Relaxed structures: F-43m AlP(110) on I-42d CuGaS2(101)

3 cells of AlP(110) on 2 of CuGaS2(101), with [001] along [010]; the film is strained by +1.2% and −2.9% in the plane and +1.0% along its normal. The learned potential PET-MAD placed the film on the substrate, for up to three pairs of terminations. DFT then relaxed up to 6 Å on each side of the interface, with the rest of the substrate held and the rest of the film rigid, and the same atoms of each slab alone.

The interface (30 Al, 20 Cu, 20 Ga, 30 P and 40 S atoms), relaxed in r2SCAN+rVV10:
140
Lattice="5.3055 0 0 0 11.7306 0 0 0 56" pbc="T T F"
S 3.659 1.563 6.936
S 1.006 7.428 6.936
Cu 5.232 0.267 7.49
Cu 2.58 6.132 7.49
Cu 5.001 2.854 8.142
Cu 2.348 8.719 8.142
S 4.074 4.95 8.442
S 1.421 10.816 8.442
Ga 2.738 0.956 8.893
Ga 0.085 6.821 8.893
S 1.361 2.685 9.598
S 4.013 8.55 9.598
Ga 2.645 4.486 10.188
Ga 5.298 10.351 10.188
S 3.971 0.38 10.772
S 1.318 6.245 10.772
Cu 0.001 2.138 11.349
Cu 2.654 8.004 11.349
S 3.982 3.899 11.949
S 1.329 9.764 11.949
Cu 0 5.665 12.54
Cu 2.653 11.53 12.54
S 1.326 1.565 13.13
S 3.979 7.43 13.13
Ga 2.653 3.332 13.723
Ga 0 9.197 13.723
S 1.324 5.098 14.315
S 3.977 10.964 14.315
Ga 0 0.999 14.906
Ga 2.653 6.865 14.906
S 3.979 2.767 15.5
S 1.326 8.632 15.5
Cu 0 4.532 16.089
Cu 2.653 10.397 16.089
S 1.329 0.433 16.681
S 3.982 6.298 16.681
Cu 2.653 2.199 17.272
Cu 0 8.065 17.272
S 1.326 3.964 17.861
S 3.979 9.83 17.861
Ga 2.653 5.732 18.455
Ga 0 11.597 18.455
S 3.977 1.633 19.046
S 1.324 7.498 19.046
Ga 0 3.399 19.638
Ga 2.653 9.264 19.638
S 3.979 5.166 20.232
S 1.326 11.032 20.232
Cu 2.653 1.066 20.821
Cu 0 6.931 20.821
S 1.329 2.832 21.413
S 3.982 8.698 21.413
Cu 2.653 4.599 22.004
Cu 0 10.464 22.004
S 3.979 0.499 22.593
S 1.326 6.364 22.593
Ga 0 2.266 23.187
Ga 2.653 8.131 23.187
S 3.977 4.032 23.778
S 1.324 9.898 23.778
Ga 5.301 5.809 24.353
Ga 2.666 11.65 24.384
S 3.997 7.598 24.923
S 1.295 1.643 25.011
Cu 2.618 3.42 25.505
Cu 0.011 9.346 25.563
S 1.357 5.219 26.081
S 3.986 11.101 26.198
Cu 2.571 7.078 26.615
Cu 0.058 1.074 26.887
S 3.985 2.867 27.24
S 1.274 8.776 27.366
Ga 5.199 4.769 27.771
Ga 2.677 10.431 27.94
S 3.986 6.525 28.286
S 1.429 0.482 28.793
Ga 2.759 2.43 29.069
Ga 0.242 7.859 29.32
S 0.97 3.802 29.528
S 4.213 9.96 29.641
Al 1.798 0.237 31.23
Al 1.722 7.72 31.348
P 2.911 9.858 31.344
P 3.136 2.158 31.363
P 3.314 6.044 31.363
Al 1.937 4.238 31.563
P 0.444 0.134 33.178
Al 4.516 2.14 33.28
P 0.442 8.007 33.321
Al 4.396 9.923 33.267
P 0.442 4.125 33.358
Al 4.377 6.072 33.375
Al 1.762 0.169 35.207
P 3.122 2.109 35.211
P 3.102 9.961 35.24
Al 1.793 4.075 35.271
P 3.076 6.048 35.319
Al 1.77 8.007 35.259
P 0.45 0.173 37.207
Al 4.431 2.128 37.207
P 0.45 4.084 37.207
Al 4.431 6.038 37.207
P 0.45 7.994 37.207
Al 4.431 9.949 37.207
Al 1.779 0.173 39.158
P 3.103 2.129 39.158
Al 1.779 4.083 39.158
P 3.103 6.039 39.158
Al 1.779 7.994 39.158
P 3.103 9.949 39.158
P 0.45 0.173 41.11
Al 4.431 2.128 41.11
P 0.45 4.084 41.11
Al 4.431 6.038 41.11
P 0.45 7.994 41.11
Al 4.431 9.949 41.11
Al 1.779 0.173 43.062
P 3.103 2.129 43.062
Al 1.779 4.083 43.062
P 3.103 6.039 43.062
Al 1.779 7.994 43.062
P 3.103 9.949 43.062
P 0.474 0.175 45.03
Al 4.445 2.13 44.986
P 0.474 4.085 45.03
Al 4.445 6.041 44.986
P 0.474 7.995 45.03
Al 4.445 9.951 44.986
P 3.103 2.129 46.94
P 3.103 6.039 46.94
P 3.103 9.949 46.94
Al 1.775 0.173 47.041
Al 1.775 4.084 47.041
Al 1.775 7.994 47.041
Al 4.834 2.132 48.494
Al 4.834 6.043 48.494
Al 4.834 9.953 48.494
P 0.609 0.175 49.098
P 0.609 4.085 49.098
P 0.609 7.996 49.098

The strained slab of F-43m AlP(110) alone (30 Al and 30 P atoms), relaxed in r2SCAN+rVV10:
60
Lattice="5.3055 0 0 0 11.7306 0 0 0 32" pbc="T T F"
P 3.265 2.13 7.04
P 3.265 6.04 7.04
P 3.265 9.95 7.04
Al 2.187 0.175 7.64
Al 2.187 4.085 7.641
Al 2.188 7.995 7.64
Al 4.437 2.126 9.089
Al 4.437 6.037 9.091
Al 4.438 9.946 9.09
P 0.457 0.171 9.192
P 0.456 4.082 9.193
P 0.458 7.991 9.192
Al 1.805 0.169 11.144
P 3.136 2.123 11.101
Al 1.805 4.078 11.143
P 3.134 6.034 11.102
Al 1.805 7.989 11.143
P 3.136 9.945 11.101
P 0.46 0.163 13.069
Al 4.441 2.118 13.069
P 0.46 4.074 13.069
Al 4.441 6.028 13.069
P 0.46 7.984 13.069
Al 4.441 9.939 13.069
Al 1.788 0.163 15.02
P 3.113 2.119 15.02
Al 1.788 4.073 15.02
P 3.113 6.029 15.02
Al 1.788 7.984 15.02
P 3.113 9.939 15.02
P 0.46 0.163 16.972
Al 4.441 2.118 16.972
P 0.46 4.074 16.972
Al 4.441 6.028 16.972
P 0.46 7.984 16.972
Al 4.441 9.939 16.972
Al 1.788 0.163 18.924
P 3.113 2.119 18.924
Al 1.788 4.073 18.924
P 3.113 6.029 18.924
Al 1.788 7.984 18.924
P 3.113 9.939 18.924
Al 4.455 2.12 20.848
Al 4.455 6.031 20.848
Al 4.455 9.941 20.848
P 0.483 0.165 20.892
P 0.483 4.075 20.892
P 0.483 7.985 20.892
P 3.112 2.119 22.802
P 3.112 6.029 22.802
P 3.112 9.939 22.802
Al 1.785 0.163 22.903
Al 1.785 4.074 22.903
Al 1.785 7.984 22.903
Al 4.843 2.122 24.356
Al 4.843 6.032 24.356
Al 4.843 9.943 24.356
P 0.618 0.165 24.96
P 0.618 4.075 24.96
P 0.618 7.986 24.96

The interface (30 Al, 20 Cu, 20 Ga, 30 P and 40 S atoms), relaxed in r2SCAN+rVV10:
140
Lattice="5.3055 0 0 0 11.7306 0 0 0 56" pbc="T T F"
S 3.98 5.031 6.751
S 1.327 10.896 6.751
S 1.266 2.735 7.738
S 3.919 8.601 7.738
Ga 2.272 0.771 7.876
Ga 4.925 6.636 7.876
Ga 2.645 4.394 8.43
Ga 5.298 10.259 8.43
S 4.054 0.371 9.159
S 1.401 6.236 9.159
Cu 0.099 2.175 9.619
Cu 2.752 8.04 9.619
S 3.967 3.873 10.261
S 1.314 9.738 10.261
Cu 5.272 5.646 10.842
Cu 2.62 11.511 10.842
S 1.327 1.569 11.454
S 3.98 7.435 11.454
Ga 2.653 3.332 12.043
Ga 0 9.197 12.043
S 1.324 5.098 12.634
S 3.977 10.964 12.634
Ga 0 0.999 13.226
Ga 2.653 6.865 13.226
S 3.979 2.767 13.819
S 1.326 8.632 13.819
Cu 0 4.532 14.409
Cu 2.653 10.397 14.409
S 1.329 0.433 15
S 3.982 6.298 15
Cu 2.653 2.199 15.592
Cu 0 8.065 15.592
S 1.326 3.964 16.181
S 3.979 9.83 16.181
Ga 2.653 5.732 16.775
Ga 0 11.597 16.775
S 3.977 1.633 17.366
S 1.324 7.498 17.366
Ga 0 3.399 17.958
Ga 2.653 9.264 17.958
S 3.979 5.166 18.551
S 1.326 11.032 18.551
Cu 2.653 1.066 19.141
Cu 0 6.931 19.141
S 1.329 2.832 19.732
S 3.982 8.698 19.732
Cu 2.653 4.599 20.324
Cu 0 10.464 20.324
S 3.979 0.499 20.913
S 1.326 6.364 20.913
Ga 0 2.266 21.506
Ga 2.653 8.131 21.506
S 3.977 4.032 22.098
S 1.324 9.898 22.098
Ga 0 5.798 22.689
Ga 2.653 11.664 22.689
S 1.326 1.701 23.283
S 3.979 7.566 23.283
Cu 2.653 3.466 23.872
Cu 0 9.331 23.872
S 3.996 11.08 24.446
S 1.344 5.264 24.465
Cu 5.289 1.127 25.047
Cu 2.718 6.984 25.136
S 4.029 2.962 25.536
S 1.311 8.714 25.699
Ga 0.016 4.711 26.24
Ga 2.681 10.47 26.212
S 1.415 0.563 26.725
S 3.949 6.388 27
Ga 2.661 2.411 27.288
Ga 0.059 8.112 27.541
Cu 5.014 0.173 28.028
S 1.376 4.188 28.014
S 4.004 9.929 28.026
S 3.985 1.883 28.933
Cu 2.906 5.683 29.098
Cu 4.857 3.882 29.406
S 1.303 7.435 29.391
Cu 2.883 8.926 29.689
P 4.048 5.16 31.103
Al 0.1 7.114 31.381
P 4.068 9.02 31.537
P 3.831 1.061 31.608
Al 5.047 3.011 31.769
Al 5.09 10.993 32.094
Al 2.8 5.054 33.265
P 1.416 3.125 33.421
P 1.436 6.974 33.352
Al 2.783 8.904 33.478
Al 2.738 1.14 33.607
P 1.488 10.88 33.62
P 4.046 5.057 35.339
Al 0.117 3.143 35.427
Al 0.139 6.971 35.382
P 4.093 8.918 35.445
P 4.113 1.172 35.502
Al 0.07 10.899 35.489
Al 2.762 1.137 37.388
P 1.438 3.092 37.388
Al 2.762 5.047 37.388
P 1.438 7.003 37.388
Al 2.762 8.957 37.388
P 1.438 10.913 37.388
P 4.091 1.137 39.34
Al 0.11 3.092 39.339
P 4.091 5.047 39.34
Al 0.11 7.002 39.339
P 4.091 8.958 39.34
Al 0.11 10.912 39.339
Al 2.762 1.137 41.291
P 1.438 3.092 41.291
Al 2.762 5.047 41.291
P 1.438 7.003 41.291
Al 2.762 8.957 41.291
P 1.438 10.913 41.291
P 4.091 1.137 43.243
Al 0.11 3.092 43.243
P 4.091 5.047 43.243
Al 0.11 7.002 43.243
P 4.091 8.958 43.243
Al 0.11 10.912 43.243
Al 2.748 1.139 45.167
P 1.415 3.094 45.212
Al 2.748 5.049 45.167
P 1.415 7.004 45.212
Al 2.748 8.96 45.167
P 1.415 10.914 45.212
P 4.091 1.137 47.121
P 4.091 5.047 47.121
P 4.091 8.958 47.121
Al 0.113 3.092 47.222
Al 0.113 7.002 47.222
Al 0.113 10.913 47.222
Al 2.36 1.141 48.675
Al 2.36 5.051 48.675
Al 2.36 8.961 48.675
P 1.28 3.094 49.279
P 1.28 7.004 49.279
P 1.28 10.914 49.279
